Relaxed structures from a DFT study of gaseous Hf(NHMe)4; name: tetrakis(methylamido)hafnium

They can include metastable forms and fragments. An ion may have rearranged or come apart. Learned potentials proposed many of the starting structures.

The neutral form of Hf(NHMe)4 (4 C, 16 H, 1 Hf and 4 N atoms, singlet), relaxed in ωB97X-D3(BJ):
25
pbc="F F F"
Hf 0.138 0.467 -0.105
C -0.734 0.063 2.874
N -0.366 0.991 1.815
H -0.081 0.145 3.763
H -0.644 -0.975 2.51
H -1.779 0.187 3.213
H -0.452 1.952 2.118
C -1.65 2.445 -1.44
N -0.25 2.054 -1.33
H -2.05 2.344 -2.466
H -1.839 3.481 -1.101
H -2.27 1.792 -0.796
H 0.358 2.626 -1.896
C 2.749 -0.869 -1.13
N 2.127 -0.025 -0.118
H 3.153 -1.811 -0.714
H 2 -1.153 -1.889
H 3.572 -0.36 -1.666
H 2.779 0.225 0.613
C -0.626 -2.513 -0.157
N -0.903 -1.197 -0.718
H -1.477 -2.93 0.414
H 0.226 -2.447 0.543
H -0.34 -3.255 -0.925
H -1.64 -1.235 -1.409

The cation of Hf(NHMe)4 (4 C, 16 H, 1 Hf and 4 N atoms, charge +1, doublet), relaxed in ωB97X-D3(BJ):
25
pbc="F F F"
Hf 0.082 0.406 0.192
C -0.228 0.564 3.107
N -0.748 1.138 1.862
H 0.306 1.306 3.721
H 0.497 -0.241 2.873
H -1.022 0.105 3.717
H -1.422 1.873 2.033
C -1.465 2.283 -1.496
N -0.261 1.447 -1.492
H -2.148 2.02 -2.32
H -1.228 3.357 -1.564
H -2.027 2.136 -0.554
H 0.278 1.558 -2.341
C 2.615 -0.645 -0.895
N 1.921 -0.378 0.368
H 2.902 -1.705 -0.998
H 1.949 -0.408 -1.748
H 3.519 -0.027 -1.019
H 2.501 -0.581 1.171
C -0.741 -2.59 -0.95
N -1.172 -1.406 -0.266
H -0.905 -3.472 -0.3
H 0.32 -2.528 -1.224
H -1.363 -2.754 -1.85
H -2.163 -1.458 -0.025

The neutral form of Hf(NHMe)3 (3 C, 12 H, 1 Hf and 3 N atoms, doublet), relaxed in ωB97X-D3(BJ):
19
pbc="F F F"
Hf 0.443 0.126 -0.209
C -2.11 -0.994 1.283
N -0.693 -1.1 0.967
H -2.691 -1.869 0.94
H -2.542 -0.112 0.78
H -2.298 -0.865 2.365
H -0.287 -1.909 1.423
C -1.686 2.293 -1.156
N -0.329 1.765 -1.15
H -2.131 2.312 -2.167
H -1.746 3.315 -0.74
H -2.339 1.659 -0.534
H 0.28 2.342 -1.721
C 3.039 -1.466 0.198
N 2.417 -0.315 -0.445
H 3.849 -1.182 0.895
H 2.287 -2.012 0.797
H 3.45 -2.192 -0.526
H 3.086 0.204 -1

The cation of Hf(NHMe)3 (3 C, 12 H, 1 Hf and 3 N atoms, charge +1, singlet), relaxed in ωB97X-D3(BJ):
19
pbc="F F F"
Hf -0.067 -0.334 -0.347
C -2.317 -1.03 1.431
N -0.867 -1.189 1.254
H -2.827 -2.003 1.503
H -2.747 -0.503 0.558
H -2.559 -0.431 2.323
H -0.441 -1.687 2.026
C -0.331 2.113 -1.975
N -1.058 1.233 -1.05
H -0.171 3.116 -1.55
H -0.854 2.212 -2.939
H 0.668 1.689 -2.192
H -1.985 1.584 -0.84
C 2.646 -1.094 0.533
N 1.906 -0.137 -0.302
H 3.14 -0.602 1.384
H 1.949 -1.846 0.951
H 3.4 -1.645 -0.051
H 2.516 0.555 -0.718

The anion of Hf(NHMe)3 (3 C, 12 H, 1 Hf and 3 N atoms, charge -1, singlet), relaxed in ωB97X-D3(BJ):
19
pbc="F F F"
Hf -0.229 -0.54 0.61
C -0.801 -2.525 -2.018
N -0.517 -2.125 -0.66
H -0.093 -3.289 -2.404
H -0.718 -1.653 -2.686
H -1.824 -2.934 -2.151
H -0.639 -2.914 -0.01
C -1.768 2.363 -0.036
N -1.184 1.27 0.705
H -1.406 3.358 0.298
H -2.877 2.386 0.017
H -1.502 2.272 -1.102
H -1.465 1.306 1.696
C 2.55 0.84 1.435
N 1.806 -0.282 0.899
H 3.277 1.268 0.713
H 1.852 1.651 1.7
H 3.114 0.59 2.358
H 2.423 -1.041 0.635
